Relaxed structures: I4/mmm In(110) on Cmcm ScGe2(010)

5 cells of In(110) on 4 of ScGe2(010), with [1-13] along [001]; the film is strained by +4.5% and +1.3% in the plane and −4.6% along its normal. The learned potential PET-MAD placed the film on the substrate, for up to three pairs of terminations. DFT then relaxed up to 6 Å on each side of the interface, with the rest of the substrate held and the rest of the film rigid, and the same atoms of each slab alone.

The interface (Ge32In25Sc16), relaxed in r2SCAN+rVV10:
73
Lattice="7.5549 0 0 0 7.7362 0 0 0 38.4" pbc="T T F"
Sc 2.828 0.001 7.334
Sc 6.605 0.001 7.334
Sc 2.828 3.869 7.334
Sc 6.605 3.869 7.334
Ge 0.939 1.934 7.552
Ge 4.716 1.934 7.552
Ge 0.939 5.802 7.552
Ge 4.716 5.802 7.552
Ge 2.831 1.93 9.385
Ge 6.609 1.93 9.385
Ge 2.831 5.799 9.385
Ge 6.609 5.799 9.385
Sc 0.942 3.862 10.119
Sc 4.719 3.862 10.119
Sc 0.942 7.731 10.119
Sc 4.719 7.731 10.119
Ge 2.833 0 12.311
Ge 6.611 0 12.311
Ge 0.944 1.934 12.27
Ge 4.722 1.934 12.27
Ge 2.833 3.868 12.311
Ge 6.611 3.868 12.311
Ge 0.944 5.802 12.27
Ge 4.722 5.802 12.27
Sc 2.833 1.934 14.495
Sc 6.611 1.934 14.495
Sc 2.833 5.802 14.495
Sc 6.611 5.802 14.495
Ge 0.944 0 15.186
Ge 4.722 0 15.186
Ge 0.944 3.868 15.186
Ge 4.722 3.868 15.186
Ge 2.838 0.002 16.874
Ge 6.602 0.007 16.857
Ge 2.834 3.863 16.889
Ge 6.612 3.86 16.86
Sc 0.945 1.919 17.611
Sc 4.726 1.929 17.643
Sc 0.934 5.815 17.569
Sc 4.726 5.805 17.587
Ge 0.914 3.879 19.606
Ge 4.691 3.894 19.706
Ge 2.805 5.82 19.71
Ge 0.922 7.726 19.712
Ge 4.759 7.71 19.747
Ge 2.842 1.932 19.848
Ge 6.633 1.944 19.809
Ge 6.607 5.824 19.79
In 2.541 3.889 22.005
In 4.049 0.706 22.315
In 5.675 5.087 22.293
In 1.14 6.908 22.323
In 7.006 2.143 22.485
In 3.414 6.068 24.445
In 1.791 1.427 24.525
In 4.742 2.966 24.511
In 0.387 4.491 24.461
In 6.364 7.498 24.49
In 4.097 0.63 26.822
In 7.119 2.177 26.822
In 2.586 3.725 26.822
In 5.608 5.272 26.822
In 1.075 6.819 26.822
In 1.832 1.398 29.05
In 4.854 2.946 29.05
In 0.321 4.493 29.05
In 3.343 6.04 29.05
In 6.365 7.587 29.05
In 4.098 0.629 31.279
In 7.12 2.176 31.279
In 2.587 3.723 31.279
In 5.609 5.27 31.279
In 1.077 6.818 31.279

The strained slab of I4/mmm In(110) alone (In25), relaxed in r2SCAN+rVV10:
25
Lattice="7.5549 0 0 0 7.7362 0 0 0 22.4" pbc="T T F"
In 4.076 0.633 6.506
In 7.097 2.175 6.502
In 2.578 3.742 6.501
In 5.587 5.278 6.496
In 1.054 6.847 6.499
In 1.81 1.421 8.887
In 4.837 2.957 8.885
In 0.301 4.509 8.865
In 3.317 6.053 8.887
In 6.34 7.592 8.891
In 4.069 0.638 11.212
In 7.091 2.185 11.212
In 2.558 3.732 11.212
In 5.58 5.28 11.212
In 1.047 6.827 11.212
In 1.804 1.406 13.44
In 4.825 2.953 13.44
In 0.292 4.501 13.44
In 3.314 6.048 13.44
In 6.336 7.595 13.44
In 4.07 0.637 15.669
In 7.092 2.184 15.669
In 2.559 3.731 15.669
In 5.581 5.278 15.669
In 1.048 6.826 15.669

The interface (Ge32In25Sc16), relaxed in r2SCAN+rVV10:
73
Lattice="7.5549 0 0 0 7.7362 0 0 0 38.4" pbc="T T F"
Ge 2.838 0.009 7.236
Ge 6.616 0.009 7.236
Ge 0.943 1.933 7.228
Ge 4.72 1.933 7.228
Ge 2.838 3.877 7.236
Ge 6.616 3.877 7.236
Ge 0.943 5.801 7.228
Ge 4.72 5.801 7.228
Sc 2.832 1.933 9.504
Sc 6.609 1.933 9.504
Sc 2.832 5.801 9.504
Sc 6.609 5.801 9.504
Ge 0.945 0 10.091
Ge 4.723 0 10.091
Ge 0.945 3.868 10.091
Ge 4.723 3.868 10.091
Ge 2.833 0 11.807
Ge 6.611 0 11.807
Ge 2.833 3.868 11.807
Ge 6.611 3.868 11.807
Sc 0.944 1.934 12.497
Sc 4.722 1.934 12.497
Sc 0.944 5.802 12.497
Sc 4.722 5.802 12.497
Ge 0.944 0 14.682
Ge 4.722 0 14.682
Ge 2.833 1.934 14.722
Ge 6.611 1.934 14.722
Ge 0.944 3.868 14.682
Ge 4.722 3.868 14.682
Ge 2.833 5.802 14.722
Ge 6.611 5.802 14.722
Sc 2.817 3.885 16.898
Sc 6.592 3.88 16.909
Sc 2.823 7.718 16.906
Sc 6.6 7.726 16.918
Ge 4.687 1.932 17.516
Ge 0.94 1.936 17.571
Ge 0.928 5.8 17.577
Ge 4.714 5.795 17.592
Ge 2.836 1.936 19.326
Ge 6.577 1.932 19.303
Ge 2.825 5.786 19.326
Ge 6.595 5.791 19.39
Sc 0.966 0 19.791
Sc 0.922 3.866 19.808
Sc 4.687 3.855 19.849
Sc 4.706 7.722 19.842
In 7.285 1.628 22.154
In 0.451 6.039 22.221
In 2.933 0.28 22.277
In 2.559 3.525 22.291
In 4.921 5.634 22.372
In 4.893 2.405 24.02
In 7.534 4.106 24.606
In 1.728 1.308 24.844
In 2.918 5.768 24.79
In 6.14 7.286 24.796
In 3.81 0.409 27.048
In 6.832 1.957 27.048
In 2.299 3.504 27.048
In 5.321 5.051 27.048
In 0.788 6.598 27.048
In 1.545 1.178 29.276
In 4.567 2.725 29.276
In 0.034 4.272 29.276
In 3.056 5.819 29.276
In 6.078 7.367 29.276
In 3.811 0.408 31.505
In 6.833 1.955 31.505
In 2.3 3.503 31.505
In 5.322 5.05 31.505
In 0.79 6.597 31.505
